Relaxed structures from a DFT study of Mg on Ga's site at the Ga core of the perfect 60° dislocation in GaAs (F-43m)

They can include metastable forms and reference structures, such as a clean host or a free molecule. Learned potentials proposed many of the starting structures, and made any amorphous part.

The defect in the dipole's cell (As288Ga287Mg, charge -1), relaxed in r2SCAN:
576
Lattice="18.9511 -19.7375 -0.8986 22.6495 19.7375 0.508 0 0 16.0337" pbc="T T T"
As 24.827 -0.434 -0.233
As 22.996 -3.712 0.012
Ga 18.332 -2.879 -0.004
Ga 25.298 -2.875 0.017
Ga 23.174 -6.175 0.138
As 16.096 -3.752 0.084
As 20.649 -16.861 0.214
Ga 23.026 -16.027 0.208
As 23.19 -13.56 0.236
Ga 25.554 -12.766 0.25
As 25.606 -10.275 0.227
Ga 20.924 -9.454 0.222
As 20.868 -6.994 0.161
As 27.958 -6.919 0.197
Ga 16.265 -6.192 0.223
As 30.34 -3.431 0.157
Ga 16.126 -16.037 0.272
As 16.277 -13.581 0.331
Ga 18.58 -12.742 0.268
As 18.621 -10.286 0.268
Ga 27.953 -9.436 0.263
Ga 30.304 -5.98 0.252
Ga 14.068 -9.476 0.39
As 14.01 -7.054 0.392
Ga 11.643 -3.015 0.417
As 11.138 -0.64 0.384
As 11.784 -10.281 0.517
Ga 32.943 -2.752 0.485
Ga 9.473 -6.367 0.624
As 7.161 -7.047 0.728
As 9.47 -3.984 0.746
As 40.436 -0.437 0.671
As 33.517 -0.308 0.738
Ga 35.924 0.442 0.694
As 36.466 2.87 0.845
Ga 5.169 -2.855 0.878
Ga 32.138 3.992 1.028
Ga 34.446 7.051 0.969
As 5.71 -0.439 1.075
Ga 8.134 0.333 1.068
Ga 1.201 0.439 1.053
As 8.823 2.745 1.138
As 32.129 6.378 1.074
As 29.908 3.115 1.155
As 11.316 6.005 1.246
Ga 27.566 7.072 1.244
Ga 29.813 10.283 1.169
Ga 11.358 3.455 1.262
Ga 13.652 6.931 1.321
As 13.658 9.451 1.267
As 27.523 9.493 1.261
Ga 25.331 13.588 1.343
Ga 25.452 3.737 1.413
As 18.408 6.151 1.404
As 25.317 6.183 1.355
Ga 20.714 6.981 1.403
As 20.671 9.442 1.376
Ga 16.008 10.268 1.352
Ga 22.975 10.28 1.353
As 16.072 12.745 1.359
As 23.029 12.736 1.382
Ga 18.428 13.559 1.401
As 25.504 16.04 1.422
As 14.445 -0.541 1.542
As 16.254 2.837 1.459
As 23.215 2.858 1.503
Ga 18.557 3.686 1.488
As 18.647 16.023 1.469
Ga 21.008 16.861 1.476
As 21.365 -0.441 1.746
Ga 16.674 0.388 1.664
Ga 23.624 0.419 1.728
As 28.281 -0.359 1.766
As 19.51 -3.717 2.023
Ga 21.785 -2.883 1.985
As 26.602 -3.656 2.054
Ga 14.929 -2.926 2.07
Ga 28.958 -2.778 2.094
Ga 30.282 0.899 2.058
Ga 19.537 -16.025 2.226
Ga 22.039 -12.735 2.241
As 22.092 -10.269 2.228
Ga 24.422 -9.453 2.221
As 17.417 -7.014 2.227
As 24.387 -6.978 2.156
Ga 19.694 -6.172 2.157
Ga 26.716 -6.136 2.177
As 17.203 -16.884 2.264
As 19.71 -13.566 2.265
Ga 15.181 -12.729 2.35
As 29.12 -10.314 2.288
Ga 17.481 -9.46 2.277
As 31.478 -6.881 2.295
As 15.198 -10.294 2.378
Ga 12.868 -6.261 2.414
Ga 33.861 -6.121 2.449
As 12.747 -3.848 2.4
Ga 10.637 -9.516 2.544
As 34.025 -3.636 2.52
As 10.611 -7.118 2.601
Ga 36.463 -2.865 2.573
As 36.976 -0.43 2.694
Ga 39.355 0.417 2.683
Ga 6.073 -6.205 2.756
Ga 8.46 -3.092 2.792
Ga 32.585 0.729 2.784
As 6.159 -3.774 2.856
Ga 35.466 3.79 2.868
As 35.54 6.214 2.95
As 33.174 3.09 2.99
As 9.05 -0.725 3.095
As 2.276 -0.416 3.051
Ga 4.651 0.436 3.079
As 5.207 2.864 3.108
Ga 7.654 3.622 3.137
Ga 30.994 7.124 3.1
Ga 28.766 3.901 3.177
As 7.761 6.114 3.16
As 28.719 6.31 3.234
Ga 10.141 6.895 3.23
As 30.962 9.525 3.153
As 12.669 2.708 3.305
As 24.115 9.452 3.349
Ga 12.491 10.327 3.251
Ga 26.395 10.303 3.282
As 26.427 12.74 3.33
Ga 13.144 0.237 3.423
As 26.602 2.909 3.425
Ga 14.989 3.639 3.42
As 14.88 6.125 3.35
As 21.886 6.157 3.412
Ga 17.211 6.962 3.397
Ga 24.165 7.003 3.363
As 17.185 9.436 3.362
Ga 19.513 10.261 3.382
As 19.577 12.726 3.4
Ga 21.905 13.562 3.398
Ga 24.439 16.887 3.445
As 19.768 2.856 3.517
Ga 22.043 3.701 3.491
As 22.11 16.02 3.467
As 17.898 -0.445 3.716
Ga 20.159 0.409 3.709
Ga 27.053 0.49 3.722
As 24.827 -0.435 3.775
As 23.012 -3.709 4.014
Ga 18.327 -2.879 4.003
Ga 25.321 -2.874 4.015
Ga 23.178 -6.173 4.144
As 16.093 -3.754 4.092
As 20.647 -16.862 4.222
Ga 23.026 -16.027 4.216
As 23.19 -13.559 4.244
As 25.607 -10.274 4.236
Ga 20.925 -9.454 4.229
As 20.871 -6.993 4.168
As 27.959 -6.918 4.207
Ga 16.264 -6.194 4.231
As 30.336 -3.435 4.185
Ga 16.123 -16.039 4.282
As 16.275 -13.582 4.339
Ga 25.554 -12.765 4.258
Ga 18.579 -12.743 4.276
As 18.621 -10.286 4.276
Ga 27.955 -9.436 4.273
Ga 30.306 -5.99 4.271
Ga 14.067 -9.479 4.397
As 14.008 -7.057 4.4
Ga 11.643 -3.015 4.426
As 11.139 -0.64 4.394
As 11.783 -10.287 4.524
Ga 32.883 -2.738 4.501
Ga 9.472 -6.366 4.633
As 7.16 -7.045 4.737
As 40.43 -0.438 4.679
Ga 35.915 0.441 4.71
As 9.469 -3.984 4.755
As 33.502 -0.314 4.756
Ga 5.174 -2.855 4.887
As 36.462 2.868 4.854
Ga 32.142 3.969 5.025
Ga 34.444 7.044 4.975
As 5.713 -0.439 5.085
Ga 8.136 0.333 5.077
Ga 1.199 0.439 5.061
As 8.824 2.745 5.146
As 32.131 6.359 5.076
As 29.907 3.106 5.163
Ga 29.811 10.286 5.178
Ga 11.359 3.454 5.271
As 11.317 6.005 5.255
Ga 13.654 6.927 5.331
Ga 27.564 7.071 5.256
As 13.659 9.447 5.278
As 27.522 9.492 5.271
Ga 25.451 3.736 5.424
As 18.41 6.145 5.413
As 25.316 6.183 5.364
Ga 20.715 6.978 5.412
As 20.674 9.439 5.385
Ga 16.006 10.27 5.354
Ga 22.977 10.277 5.362
As 23.033 12.733 5.391
As 16.068 12.756 5.36
Ga 18.428 13.555 5.407
Ga 25.334 13.587 5.352
As 25.511 16.038 5.432
As 16.253 2.835 5.467
As 23.214 2.857 5.511
Ga 18.558 3.682 5.497
As 18.631 16.02 5.471
Ga 21.003 16.861 5.478
As 14.445 -0.542 5.55
Ga 16.674 0.387 5.673
Ga 23.623 0.417 5.738
As 21.364 -0.442 5.753
As 28.278 -0.365 5.78
As 19.51 -3.718 6.026
Ga 21.784 -2.884 5.984
As 26.6 -3.658 6.062
Ga 14.929 -2.927 6.079
Ga 28.956 -2.783 6.13
Ga 30.277 0.893 6.08
Ga 19.536 -16.026 6.234
Ga 22.038 -12.736 6.249
As 22.091 -10.27 6.236
Ga 24.421 -9.454 6.23
As 17.416 -7.014 6.235
As 24.385 -6.979 6.164
Ga 19.693 -6.172 6.163
Ga 26.714 -6.138 6.188
As 17.201 -16.885 6.273
As 19.709 -13.566 6.273
As 29.119 -10.316 6.298
Ga 17.481 -9.461 6.285
As 31.477 -6.885 6.31
Ga 15.18 -12.73 6.359
As 15.197 -10.295 6.386
Ga 12.868 -6.262 6.422
As 12.747 -3.85 6.409
Ga 33.86 -6.123 6.46
As 34.019 -3.638 6.496
Ga 10.637 -9.518 6.551
As 10.611 -7.12 6.609
Ga 36.457 -2.867 6.582
As 36.968 -0.431 6.707
Ga 39.35 0.416 6.693
Ga 6.073 -6.205 6.767
Ga 8.46 -3.092 6.803
Ga 32.577 0.727 6.815
As 6.159 -3.774 6.867
Ga 35.466 3.788 6.88
As 33.174 3.087 6.997
As 35.539 6.212 6.958
As 9.049 -0.725 7.104
As 2.274 -0.416 7.058
Ga 4.65 0.436 7.086
As 5.206 2.863 7.116
Ga 7.654 3.621 7.145
Ga 30.994 7.121 7.1
Ga 28.77 3.892 7.19
As 7.761 6.113 7.168
As 28.72 6.303 7.243
Ga 10.14 6.894 7.239
As 30.962 9.522 7.157
As 12.669 2.707 7.313
Ga 12.491 10.324 7.262
Ga 26.395 10.304 7.291
As 26.427 12.74 7.34
Ga 13.144 0.237 7.431
As 26.602 2.906 7.434
Ga 14.989 3.638 7.428
As 14.88 6.123 7.36
As 21.886 6.156 7.421
Ga 17.211 6.961 7.402
Ga 24.164 7.003 7.373
As 17.185 9.434 7.364
As 24.115 9.452 7.359
Ga 19.512 10.261 7.388
As 19.577 12.726 7.407
Ga 21.904 13.562 7.404
Ga 24.438 16.887 7.449
As 19.768 2.855 7.528
Ga 22.044 3.7 7.501
As 22.108 16.019 7.469
As 17.898 -0.445 7.725
Ga 20.16 0.408 7.718
Ga 27.055 0.488 7.74
As 24.826 -0.434 7.783
As 22.995 -3.713 8.015
Ga 18.331 -2.88 8.01
Ga 25.296 -2.877 8.012
Ga 23.172 -6.176 8.15
As 16.096 -3.753 8.1
As 20.646 -16.863 8.229
Ga 23.024 -16.028 8.224
As 25.605 -10.277 8.244
Ga 20.923 -9.455 8.237
As 20.866 -6.995 8.175
As 27.955 -6.923 8.215
Ga 16.265 -6.193 8.239
As 30.329 -3.437 8.205
Ga 16.123 -16.038 8.293
As 16.275 -13.582 8.348
As 23.189 -13.561 8.253
Ga 25.553 -12.767 8.267
Ga 18.578 -12.743 8.285
As 18.62 -10.287 8.284
Ga 27.952 -9.439 8.284
Ga 30.301 -5.986 8.286
Ga 14.067 -9.478 8.405
As 14.009 -7.056 8.408
Ga 11.643 -3.016 8.435
As 11.138 -0.641 8.402
As 11.783 -10.285 8.531
Ga 32.926 -2.765 8.519
Ga 9.472 -6.367 8.641
As 7.16 -7.048 8.746
As 40.429 -0.438 8.686
Ga 35.911 0.44 8.731
As 9.47 -3.985 8.764
As 33.501 -0.318 8.78
Ga 5.169 -2.856 8.896
As 36.463 2.868 8.864
Ga 32.135 3.979 9.025
Ga 34.443 7.046 8.983
As 5.71 -0.44 9.093
Ga 8.134 0.332 9.085
Ga 1.196 0.438 9.068
As 32.128 6.367 9.079
As 8.823 2.744 9.155
As 29.913 3.084 9.172
Ga 29.813 10.282 9.185
Ga 11.358 3.454 9.279
As 11.316 6.003 9.264
Ga 13.652 6.928 9.34
Ga 27.565 7.07 9.263
As 13.658 9.446 9.288
As 27.523 9.492 9.279
Ga 25.452 3.736 9.433
As 18.407 6.151 9.423
As 25.317 6.183 9.373
Ga 20.714 6.981 9.42
As 20.671 9.441 9.394
Ga 16.008 10.263 9.356
Ga 22.975 10.279 9.37
As 16.072 12.739 9.358
As 23.028 12.736 9.4
Ga 18.426 13.558 9.412
Ga 25.331 13.587 9.361
As 25.504 16.039 9.441
As 16.254 2.836 9.476
As 23.215 2.856 9.52
Ga 18.557 3.686 9.506
As 18.637 16.022 9.475
Ga 21.002 16.859 9.481
As 14.445 -0.542 9.559
Ga 16.674 0.388 9.681
Ga 23.623 0.416 9.746
As 21.364 -0.442 9.762
As 28.286 -0.368 9.788
As 19.512 -3.717 10.036
Ga 21.786 -2.884 9.995
As 26.55 -3.671 10.05
Ga 14.93 -2.927 10.087
Ga 28.882 -2.812 10.12
Ga 30.301 0.876 10.122
Ga 19.535 -16.028 10.242
As 22.087 -10.274 10.244
Ga 24.416 -9.461 10.237
As 17.417 -7.013 10.243
As 24.374 -6.987 10.171
Ga 19.694 -6.172 10.172
Ga 26.7 -6.149 10.191
As 17.202 -16.888 10.282
As 19.708 -13.568 10.281
Ga 22.036 -12.739 10.257
As 29.118 -10.318 10.306
Ga 17.482 -9.459 10.293
As 31.48 -6.879 10.319
Ga 15.183 -12.725 10.367
As 15.198 -10.291 10.394
Ga 12.868 -6.262 10.43
Ga 33.875 -6.104 10.443
As 12.748 -3.849 10.417
As 34.036 -3.659 10.5
Ga 10.638 -9.518 10.559
As 10.612 -7.12 10.617
Ga 36.429 -2.88 10.574
As 36.969 -0.437 10.722
Ga 39.342 0.411 10.699
Ga 6.072 -6.206 10.774
Ga 8.459 -3.093 10.81
As 6.158 -3.775 10.874
Ga 32.615 0.752 10.861
Ga 35.469 3.798 10.888
As 33.175 3.117 10.995
As 35.542 6.221 10.965
As 9.048 -0.726 11.112
As 2.271 -0.417 11.066
Ga 4.647 0.435 11.095
As 5.205 2.862 11.125
Ga 30.995 7.119 11.11
Ga 7.653 3.62 11.153
Ga 28.774 3.892 11.19
As 7.76 6.111 11.177
As 28.721 6.303 11.248
Ga 10.139 6.894 11.246
As 30.963 9.521 11.167
As 12.669 2.708 11.322
Ga 12.488 10.335 11.269
Ga 26.394 10.304 11.299
As 26.425 12.74 11.348
Ga 13.145 0.238 11.44
As 26.605 2.907 11.441
Ga 14.989 3.64 11.437
As 14.879 6.126 11.369
As 21.885 6.157 11.429
Ga 17.208 6.97 11.413
Ga 24.164 7.004 11.38
As 17.18 9.445 11.378
As 24.114 9.453 11.367
Ga 19.508 10.266 11.397
As 19.57 12.731 11.417
Ga 21.898 13.565 11.413
As 19.768 2.856 11.535
Ga 22.044 3.701 11.509
As 22.097 16.022 11.481
Ga 24.43 16.887 11.46
As 17.898 -0.445 11.733
Ga 20.16 0.409 11.726
Ga 27.056 0.488 11.739
As 24.827 -0.435 11.792
As 22.999 -3.712 12.03
Ga 18.332 -2.879 12.02
Ga 25.303 -2.877 12.03
As 16.096 -3.752 12.109
As 20.645 -16.864 12.238
Ga 23.022 -16.031 12.233
Ga 20.925 -9.454 12.246
As 20.868 -6.994 12.185
As 27.93 -6.947 12.222
Ga 16.265 -6.192 12.248
Ga 23.174 -6.175 12.161
As 30.178 -3.477 12.162
Ga 16.135 -16.025 12.3
As 23.186 -13.565 12.261
Ga 25.548 -12.773 12.275
Ga 18.583 -12.738 12.293
As 18.622 -10.283 12.293
As 25.596 -10.287 12.252
Ga 27.939 -9.452 12.29
Ga 30.252 -5.992 12.275
As 16.282 -13.572 12.357
Ga 14.068 -9.477 12.414
As 14.01 -7.055 12.417
Ga 11.643 -3.015 12.442
As 11.138 -0.64 12.41
As 11.784 -10.284 12.541
Mg 32.737 -2.718 12.515
Ga 9.473 -6.367 12.649
As 40.427 -0.439 12.694
Ga 35.926 0.489 12.736
As 7.16 -7.048 12.754
As 9.47 -3.985 12.772
As 33.586 -0.258 12.814
Ga 5.168 -2.856 12.904
As 36.481 2.898 12.874
Ga 32.141 3.978 13.04
Ga 34.445 7.048 12.992
As 5.709 -0.44 13.101
Ga 8.133 0.332 13.093
Ga 1.193 0.437 13.076
As 32.13 6.367 13.092
As 8.823 2.745 13.163
As 29.912 3.096 13.178
Ga 29.813 10.283 13.193
Ga 11.358 3.456 13.288
As 11.316 6.006 13.272
Ga 13.652 6.934 13.348
Ga 27.566 7.07 13.269
As 13.658 9.453 13.295
As 27.523 9.492 13.286
Ga 25.453 3.737 13.438
As 18.408 6.152 13.431
As 25.317 6.183 13.38
Ga 20.713 6.983 13.428
As 20.669 9.444 13.402
Ga 16.003 10.288 13.372
Ga 22.973 10.281 13.378
As 23.027 12.737 13.408
As 16.058 12.77 13.378
Ga 18.417 13.565 13.423
Ga 25.33 13.588 13.368
As 25.503 16.04 13.448
As 16.254 2.837 13.485
As 23.215 2.857 13.528
Ga 18.557 3.687 13.514
As 18.614 16.028 13.486
Ga 20.984 16.86 13.493
As 14.445 -0.541 13.567
Ga 16.675 0.388 13.69
As 21.364 -0.441 13.771
As 28.286 -0.364 13.791
Ga 23.624 0.416 13.753
As 19.512 -3.717 14.047
Ga 21.787 -2.883 14.007
As 26.554 -3.667 14.092
Ga 14.93 -2.926 14.096
Ga 28.889 -2.804 14.119
Ga 30.304 0.88 14.094
Ga 24.417 -9.459 14.247
As 24.377 -6.985 14.183
Ga 19.695 -6.171 14.182
Ga 26.704 -6.146 14.205
As 17.206 -16.886 14.29
Ga 19.537 -16.027 14.252
As 19.71 -13.567 14.29
Ga 22.038 -12.738 14.267
As 22.088 -10.273 14.253
As 29.12 -10.314 14.313
Ga 17.483 -9.458 14.302
As 17.417 -7.012 14.253
As 31.482 -6.866 14.312
Ga 15.185 -12.723 14.376
As 15.199 -10.289 14.404
Ga 12.869 -6.261 14.439
As 12.748 -3.849 14.425
Ga 33.877 -6.087 14.497
As 34.06 -3.632 14.547
Ga 10.638 -9.517 14.568
As 10.612 -7.119 14.626
Ga 36.447 -2.875 14.618
As 36.986 -0.433 14.716
Ga 39.353 0.414 14.711
Ga 6.072 -6.206 14.782
Ga 8.459 -3.093 14.818
Ga 32.622 0.776 14.806
As 6.158 -3.775 14.882
Ga 35.47 3.803 14.899
As 33.172 3.13 15.031
As 35.544 6.224 14.977
As 9.048 -0.725 15.12
As 2.272 -0.416 15.074
Ga 4.648 0.436 15.103
As 5.206 2.863 15.133
Ga 30.996 7.12 15.12
Ga 7.653 3.621 15.162
Ga 28.771 3.896 15.195
As 7.761 6.113 15.185
As 30.964 9.522 15.176
As 12.669 2.709 15.33
As 28.721 6.306 15.257
Ga 10.141 6.896 15.255
Ga 12.49 10.344 15.274
Ga 26.395 10.304 15.306
Ga 13.144 0.238 15.448
As 26.605 2.909 15.449
Ga 14.989 3.641 15.445
As 14.88 6.126 15.376
As 21.885 6.158 15.437
Ga 17.209 6.97 15.42
Ga 24.165 7.004 15.388
As 17.18 9.445 15.384
As 24.114 9.454 15.374
Ga 19.508 10.267 15.406
As 19.571 12.731 15.423
As 26.426 12.74 15.355
Ga 21.899 13.565 15.422
As 19.769 2.857 15.543
Ga 22.044 3.702 15.516
As 22.098 16.023 15.486
Ga 24.43 16.888 15.467
As 17.898 -0.444 15.742
Ga 20.16 0.41 15.735
Ga 27.054 0.49 15.74
